Relaxed surfaces of Mn2VCo3Ge3 (Amm2)

Miller indices refer to the conventional cell with roughly a = 3.1 Å, b = 11.4 Å, c = 6.6 Å. A slab's termination, or an adsorbate's site, needn't be the most stable one. Unless it was free, the lattice is the bulk crystal's, which may come from another functional.

A (102) slab (15 Co, 15 Ge, 10 Mn and 5 V atoms, net moment 63.6 μB), relaxed in r2SCAN with the first 15 atoms held:
45
Lattice="7.305 0 0 -1.651 7.116 0 0 0 24.8039" pbc="T T F"
Mn 6.006 3.955 10.467
Mn 2.495 6.744 10.467
Ge 6.005 1.393 10.718
Ge -0.001 6.164 10.718
Ge 2.312 2.91 11.817
Co 3.777 4.754 11.895
V 5.477 6.893 12.33
Co 2.494 0.638 12.39
Co 0.057 2.574 12.39
Mn 4.672 2.276 12.735
Mn 1.161 5.066 12.735
Ge 5.971 4.486 12.987
Ge 3.02 6.83 12.987
Ge 0.979 1.232 14.086
Co 2.444 3.075 14.164
Ge 5.011 6.306 7.108
Co 0.759 0.956 7.694
V 2.526 3.179 7.889
Co 5.183 4.133 7.994
Co 2.855 5.983 7.994
Ge 3.078 0.749 8.105
Ge 0.034 3.167 8.105
Mn 5.565 1.286 8.248
Mn -0.005 5.712 8.248
Ge 3.659 4.605 9.61
Co 5.142 6.472 9.633
V 1.148 1.444 9.98
Co 3.805 2.288 10.084
Co 1.368 4.224 10.084
Co 6.05 0.859 14.689
V 4.223 5.315 14.671
Co -0.531 6.087 14.689
Mn 3.325 0.607 14.969
Mn -0.16 3.377 14.969
Ge 4.616 2.843 15.218
Ge 1.726 5.139 15.218
Co 1.156 1.455 16.405
Co 5.582 4.432 16.682
Co 3.056 6.44 16.682
Ge 5.343 6.724 16.719
V 2.875 3.619 16.954
Mn 5.8 1.784 17.153
Mn 0.427 6.054 17.153
Ge 3.355 1.151 17.53
Ge 0.363 3.528 17.53

A (131) slab (18 Co, 18 Ge, 12 Mn and 6 V atoms, net moment 77.2 μB), relaxed in r2SCAN with the first 18 atoms held:
54
Lattice="7.305 0 0 -1.6533 7.1167 0 0 0 27.0315" pbc="T T F"
Ge 2.701 0.268 11.817
Ge -0.32 2.632 11.843
V 5.157 0.878 12.068
Mn -0.286 5.197 12.072
Co 4.791 3.597 12.418
Mn 2.175 2.703 12.471
Co 2.405 5.44 12.457
Co 0.523 0.569 12.874
Ge 4.659 5.89 12.946
Ge 4.034 1.946 14.085
Ge 1.013 4.311 14.112
V 6.49 2.557 14.337
Mn 1.048 6.876 14.34
Co 5.392 0.002 14.726
Mn 3.509 4.381 14.739
Co -1.181 5.276 14.687
Co 1.857 2.247 15.143
Ge 0.341 0.452 15.215
Ge 5.71 3.982 7.242
Ge 2.628 6.424 7.196
Mn 4.38 1.828 7.643
V 0.802 4.744 7.648
Mn 5.153 6.432 7.896
Ge 1.991 2.563 8.002
Co 2.239 0.273 8.157
Co -0.271 2.174 8.157
Co 3.495 4.353 8.361
Ge 5.691 0.925 9.582
Ge -0.325 5.744 9.587
Mn 5.664 3.527 9.815
V 2.17 6.322 9.786
Co 3.432 1.905 10.11
Co 1.072 3.749 10.117
Mn 0.904 1.112 10.161
Co 4.811 5.988 10.612
Ge 3.303 4.184 10.662
Ge 5.334 3.621 16.309
Ge 2.358 5.964 16.336
Mn 4.108 1.381 16.694
V 0.448 4.289 16.662
Co 6.75 1.706 17.025
Co 0.165 6.949 16.968
Mn 4.876 6.09 17.085
Ge 1.74 2.169 17.42
Co 3.214 3.979 17.427
Mn 5.369 3.223 18.784
V 1.967 5.925 18.766
Ge -0.476 5.392 18.995
Ge 5.389 0.659 19.056
Co 3.212 1.629 19.1
Co 0.904 3.455 19.093
Mn 0.615 0.728 19.171
Co 4.519 5.58 19.504
Ge 3.04 3.858 19.943

A (111) slab (12 Co, 12 Ge, 8 Mn and 4 V atoms, net moment 48.9 μB), relaxed in r2SCAN with the first 14 atoms held:
36
Lattice="6.6047 0 0 3.3011 6.5166 0 0 0 25.2075" pbc="T T F"
Co 0.874 1.661 10.718
Ge 3.3 1.28 10.926
Mn 2.601 3.719 11.374
Ge 6.596 3.751 11.356
Ge 3.338 6.143 11.829
Co 7.534 5.803 12.014
Mn 5.323 1.75 12.448
Co 4.84 4.436 12.76
V 2.016 0.673 13.036
Co 7.479 3.156 13.458
Ge 3.3 2.775 13.666
Ge 6.596 5.246 14.096
Mn 9.206 5.213 14.114
Ge 6.642 1.121 14.569
Co 4.852 1.547 7.544
Ge 6.557 6.266 7.816
V 5.28 4.129 8.003
Co 0.93 0.127 8.326
Ge 6.887 2.272 8.285
Mn 2.739 2.158 8.702
Ge 3.047 4.686 8.761
Co 7.406 4.318 9.293
Mn 5.293 0.315 9.675
Co 4.869 2.964 10.003
V 5.287 5.703 10.218
Co 4.219 0.775 14.791
Mn 5.286 3.288 15.136
Co 4.879 5.94 15.501
V 2.05 2.113 15.823
Co 7.452 4.664 16.155
Ge 3.158 4.245 16.635
Mn 5.89 0.189 16.777
Ge 3.288 0.258 17.07
Co 4.346 2.293 17.191
Ge 6.686 2.566 17.313
Mn 5.372 4.661 17.635

A (120) slab (24 Co, 24 Ge, 16 Mn and 8 V atoms, net moment 106.2 μB), relaxed in r2SCAN with the first 26 atoms held:
72
Lattice="6.606 0 0 0 13.0313 0 0 0 25.519" pbc="T T F"
Ge 0.034 6.357 10.922
Ge 3.337 12.873 10.922
V 4.031 2.243 11.39
Ge 6.588 2.243 11.39
V 0.728 8.758 11.39
Ge 3.285 8.758 11.39
Ge 3.337 4.644 11.857
Ge 0.034 11.16 11.857
Co 5.771 4.356 12.014
Co 2.468 10.872 12.014
Mn 1.319 0.275 12.464
Mn 4.622 6.79 12.464
Co 1.748 2.99 12.76
Co 5.051 9.506 12.76
Mn 1.319 5.706 13.055
Mn 4.622 12.221 13.055
Co 5.771 1.624 13.505
Co 2.468 8.14 13.505
Ge 3.337 1.336 13.662
Ge 0.034 7.852 13.662
V 4.031 3.738 14.129
Ge 6.588 3.738 14.129
V 0.728 10.253 14.129
Ge 3.285 10.253 14.129
Ge 3.337 6.139 14.597
Ge 0.034 12.655 14.597
Co 1.728 12.981 7.549
Mn 1.366 2.66 7.83
Mn 4.637 9.223 7.844
Ge 3.359 11.317 8.006
Ge 0.053 4.823 8.117
Co 5.735 11.618 8.25
Co 2.382 5.103 8.315
Ge 6.374 0.787 8.402
Ge 3.306 7.189 8.423
V 3.878 0.694 8.688
V 0.722 7.198 8.719
Ge 3.515 3.159 8.913
Ge 0.214 9.645 8.88
Co 5.82 2.857 9.32
Co 2.537 9.302 9.291
Mn 4.661 5.336 9.663
Mn 1.331 11.828 9.707
Co 1.719 1.466 10.024
Co 5.039 8.008 10.032
Mn 1.352 4.155 10.345
Mn 4.64 10.703 10.312
Co 5.775 0.134 10.708
Co 2.473 6.648 10.71
Co 5.776 5.848 14.809
Co 2.472 12.363 14.811
Mn 1.337 1.793 15.207
Mn 4.655 8.341 15.174
Co 1.736 4.488 15.487
Co 5.022 11.03 15.495
Mn 4.634 0.668 15.812
Mn 1.358 7.16 15.856
Co 5.84 3.194 16.228
Co 2.517 9.639 16.199
Ge 3.517 2.851 16.639
Ge 0.212 9.338 16.606
V 4.025 5.299 16.8
V 0.575 11.802 16.831
Ge 0.003 5.307 17.096
Ge 3.071 11.709 17.117
Co 5.685 7.394 17.204
Co 2.432 0.878 17.269
Ge 3.356 7.673 17.402
Ge 0.056 1.179 17.513
Mn 1.334 3.273 17.675
Mn 4.669 9.836 17.689
Co 5.031 12.547 17.97
